Relaxed structures from a DFT study of the reaction NH3(g) → NH2* + H* (dissociative adsorption) at the two atoms of one dimer (bare Ge and bare Ge) on otherwise H-covered Ge(001)-2×1

They can include metastable forms and reference structures, such as a clean host or a free molecule. Learned potentials proposed many of the starting structures, and made any amorphous part.

A slab (Ge112H49N), relaxed in r2SCAN+rVV10 with the first 64 atoms held:
162
Lattice="16.001 0 0 0 16.001 0 0 0 25" pbc="T T F"
H 2 0.829 6
H 6 0.829 6
H 10.001 0.829 6
H 14.001 0.829 6
H 2 3.171 6
H 6 3.171 6
H 10.001 3.171 6
H 14.001 3.171 6
H 2 4.829 6
H 6 4.829 6
H 10.001 4.829 6
H 14.001 4.829 6
H 2 7.171 6
H 6 7.171 6
H 10.001 7.171 6
H 14.001 7.171 6
H 2 8.83 6
H 6 8.83 6
H 10.001 8.83 6
H 14.001 8.83 6
H 2 11.172 6
H 6 11.172 6
H 10.001 11.172 6
H 14.001 11.172 6
H 2 12.83 6
H 6 12.83 6
H 10.001 12.83 6
H 14.001 12.83 6
H 2 15.172 6
H 6 15.172 6
H 10.001 15.172 6
H 14.001 15.172 6
Ge 2 2 7
Ge 6 2 7
Ge 10.001 2 7
Ge 14.001 2 7
Ge 2 6 7
Ge 6 6 7
Ge 10.001 6 7
Ge 14.001 6 7
Ge 2 10.001 7
Ge 6 10.001 7
Ge 10.001 10.001 7
Ge 14.001 10.001 7
Ge 2 14.001 7
Ge 6 14.001 7
Ge 10.001 14.001 7
Ge 14.001 14.001 7
Ge 0 2 8.414
Ge 4 2 8.414
Ge 8.001 2 8.414
Ge 12.001 2 8.414
Ge 0 6 8.414
Ge 4 6 8.414
Ge 8.001 6 8.414
Ge 12.001 6 8.414
Ge 0 10.001 8.414
Ge 4 10.001 8.414
Ge 8.001 10.001 8.414
Ge 12.001 10.001 8.414
Ge 0 14.001 8.414
Ge 4 14.001 8.414
Ge 8.001 14.001 8.414
Ge 12.001 14.001 8.414
Ge 4.032 0 9.824
Ge 7.972 0 9.823
Ge 12.033 0 9.823
Ge 15.969 0 9.821
Ge 4.027 3.999 9.82
Ge 7.974 4.001 9.823
Ge 12.034 4 9.823
Ge 15.963 4.001 9.825
Ge 4.027 8 9.82
Ge 7.975 8.001 9.82
Ge 12.037 8 9.825
Ge 15.963 8.001 9.823
Ge 4.027 12.001 9.821
Ge 7.974 12 9.823
Ge 12.034 12.001 9.823
Ge 15.963 11.999 9.825
Ge 2 0 11.149
Ge 1.996 4 11.148
Ge 1.996 8.001 11.146
Ge 10.003 8 11.15
Ge 1.996 12.001 11.148
Ge 10.002 0 11.152
Ge 10.006 4.002 11.153
Ge 10.005 11.998 11.154
Ge 6.003 0 11.321
Ge 14.002 0 11.32
Ge 5.999 3.993 11.311
Ge 13.996 4.011 11.331
Ge 6.001 8.001 11.307
Ge 14.003 8 11.331
Ge 5.999 12.008 11.312
Ge 13.996 11.989 11.331
Ge 1.998 2 12.512
Ge 10.007 2.001 12.515
Ge 1.992 6.001 12.51
Ge 10.039 6.004 12.519
Ge 1.992 10 12.511
Ge 10.038 9.996 12.521
Ge 1.998 14 12.512
Ge 10.006 14 12.515
Ge 6.002 2.001 12.784
Ge 13.998 2.001 12.78
Ge 5.992 5.999 12.762
Ge 13.969 6.007 12.805
Ge 5.992 10.002 12.762
Ge 13.969 9.993 12.805
Ge 6.002 14.001 12.784
Ge 13.998 13.999 12.78
Ge 8.115 5.976 14.039
Ge 8.113 10.026 14.043
Ge 0.115 2.001 14.071
Ge 3.882 1.998 14.07
Ge 8.121 1.999 14.073
Ge 11.886 2.008 14.078
Ge 0.108 6.002 14.068
Ge 3.881 5.995 14.062
Ge 11.872 6.122 14.141
Ge 11.873 9.879 14.141
Ge 0.108 9.999 14.069
Ge 3.881 10.005 14.062
Ge 0.115 14 14.071
Ge 3.882 14.002 14.07
Ge 8.122 14.003 14.074
Ge 11.886 13.992 14.077
Ge 8.973 8 15.132
Ge 0.75 0 15.332
Ge 3.246 -0.001 15.333
Ge 8.761 0.001 15.336
Ge 11.258 -0.001 15.332
Ge 0.749 4.003 15.33
Ge 3.245 3.999 15.328
Ge 8.787 4 15.322
Ge 11.286 4.039 15.311
Ge 0.749 8 15.332
Ge 3.248 8 15.317
Ge 0.748 11.998 15.331
Ge 3.244 12.002 15.329
Ge 8.787 12.003 15.324
Ge 11.286 11.961 15.311
Ge 11.444 8 15.769
H 0.218 -0.001 16.776
H 3.783 0 16.775
H 8.222 0 16.778
H 11.784 0 16.779
H 0.221 4 16.776
H 3.787 4.007 16.77
H 8.227 4.026 16.763
H 11.77 3.993 16.773
H 0.234 7.999 16.782
H 3.806 8 16.759
H 0.221 12 16.776
H 3.787 11.995 16.771
H 8.229 11.977 16.764
H 11.771 12.01 16.774
H 6.955 8.028 16.863
N 7.961 7.988 17.001
H 8.183 7.14 17.514
H 8.244 8.787 17.562

A slab (Ge112H49N), relaxed in r2SCAN+rVV10 with the first 64 atoms held:
162
Lattice="16.001 0 0 0 16.001 0 0 0 25" pbc="T T F"
H 2 0.829 6
H 6 0.829 6
H 10.001 0.829 6
H 14.001 0.829 6
H 2 3.171 6
H 6 3.171 6
H 10.001 3.171 6
H 14.001 3.171 6
H 2 4.829 6
H 6 4.829 6
H 10.001 4.829 6
H 14.001 4.829 6
H 2 7.171 6
H 6 7.171 6
H 10.001 7.171 6
H 14.001 7.171 6
H 2 8.83 6
H 6 8.83 6
H 10.001 8.83 6
H 14.001 8.83 6
H 2 11.172 6
H 6 11.172 6
H 10.001 11.172 6
H 14.001 11.172 6
H 2 12.83 6
H 6 12.83 6
H 10.001 12.83 6
H 14.001 12.83 6
H 2 15.172 6
H 6 15.172 6
H 10.001 15.172 6
H 14.001 15.172 6
Ge 2 2 7
Ge 6 2 7
Ge 10.001 2 7
Ge 14.001 2 7
Ge 2 6 7
Ge 6 6 7
Ge 10.001 6 7
Ge 14.001 6 7
Ge 2 10.001 7
Ge 6 10.001 7
Ge 10.001 10.001 7
Ge 14.001 10.001 7
Ge 2 14.001 7
Ge 6 14.001 7
Ge 10.001 14.001 7
Ge 14.001 14.001 7
Ge 0 2 8.414
Ge 4 2 8.414
Ge 8.001 2 8.414
Ge 12.001 2 8.414
Ge 0 6 8.414
Ge 4 6 8.414
Ge 8.001 6 8.414
Ge 12.001 6 8.414
Ge 0 10.001 8.414
Ge 4 10.001 8.414
Ge 8.001 10.001 8.414
Ge 12.001 10.001 8.414
Ge 0 14.001 8.414
Ge 4 14.001 8.414
Ge 8.001 14.001 8.414
Ge 12.001 14.001 8.414
Ge 4.032 0 9.824
Ge 7.972 0 9.823
Ge 12.033 0 9.823
Ge 15.969 0 9.821
Ge 4.028 3.999 9.821
Ge 7.974 4.001 9.823
Ge 12.034 4 9.823
Ge 15.963 4.001 9.825
Ge 4.027 8 9.82
Ge 7.975 8.001 9.82
Ge 12.037 8 9.825
Ge 15.963 8.001 9.822
Ge 4.028 12.001 9.821
Ge 7.974 12 9.823
Ge 12.034 12.001 9.823
Ge 15.963 12 9.825
Ge 2 0 11.149
Ge 1.996 4 11.148
Ge 1.996 8.001 11.146
Ge 10.002 8 11.15
Ge 1.997 12.001 11.148
Ge 10.002 0 11.153
Ge 10.005 4.003 11.154
Ge 10.005 11.998 11.154
Ge 6.003 0 11.321
Ge 14.002 0 11.32
Ge 5.999 3.994 11.312
Ge 13.997 4.01 11.33
Ge 6.001 8.001 11.308
Ge 14.003 8 11.33
Ge 5.999 12.007 11.312
Ge 13.997 11.991 11.329
Ge 1.998 2 12.512
Ge 10.007 2.001 12.515
Ge 1.992 6.001 12.51
Ge 10.038 6.005 12.52
Ge 1.993 10 12.511
Ge 10.039 9.996 12.52
Ge 1.998 14 12.512
Ge 10.006 13.999 12.515
Ge 6.002 2.001 12.784
Ge 13.998 2.001 12.78
Ge 5.992 5.999 12.764
Ge 13.97 6.006 12.803
Ge 5.991 10.002 12.763
Ge 13.972 9.995 12.802
Ge 6.002 14 12.784
Ge 13.998 14 12.779
Ge 8.114 5.976 14.044
Ge 8.114 10.025 14.042
Ge 0.115 2.001 14.071
Ge 3.882 1.998 14.07
Ge 8.122 1.999 14.073
Ge 11.886 2.009 14.078
Ge 0.107 6.002 14.067
Ge 3.88 5.996 14.062
Ge 11.875 6.119 14.137
Ge 11.876 9.882 14.137
Ge 0.108 9.999 14.067
Ge 3.881 10.003 14.064
Ge 0.115 14 14.07
Ge 3.882 14.002 14.07
Ge 8.121 14.002 14.074
Ge 11.886 13.992 14.077
Ge 8.976 8.001 15.132
Ge 0.751 0 15.331
Ge 3.246 -0.001 15.332
Ge 8.761 0 15.336
Ge 11.258 0 15.332
Ge 0.749 4.004 15.329
Ge 3.245 3.999 15.328
Ge 8.787 3.998 15.325
Ge 11.286 4.04 15.311
Ge 0.748 8 15.33
Ge 3.246 7.999 15.319
Ge 0.748 11.997 15.329
Ge 3.244 12.001 15.329
Ge 8.788 12.002 15.323
Ge 11.287 11.961 15.311
Ge 11.446 8.001 15.755
H 0.218 -0.001 16.775
H 3.783 0 16.775
H 8.222 0 16.778
H 11.783 0 16.779
H 0.221 4 16.775
H 3.787 4.007 16.77
H 8.227 4.021 16.765
H 11.772 3.995 16.774
H 0.229 7.999 16.779
H 3.799 7.999 16.762
H 0.22 12 16.775
H 3.785 11.996 16.771
H 8.23 11.975 16.765
H 11.772 12.008 16.773
N 8.05 8.01 17.053
H 7.392 7.243 17.152
H 7.557 8.884 17.211
H 8.775 7.914 17.759
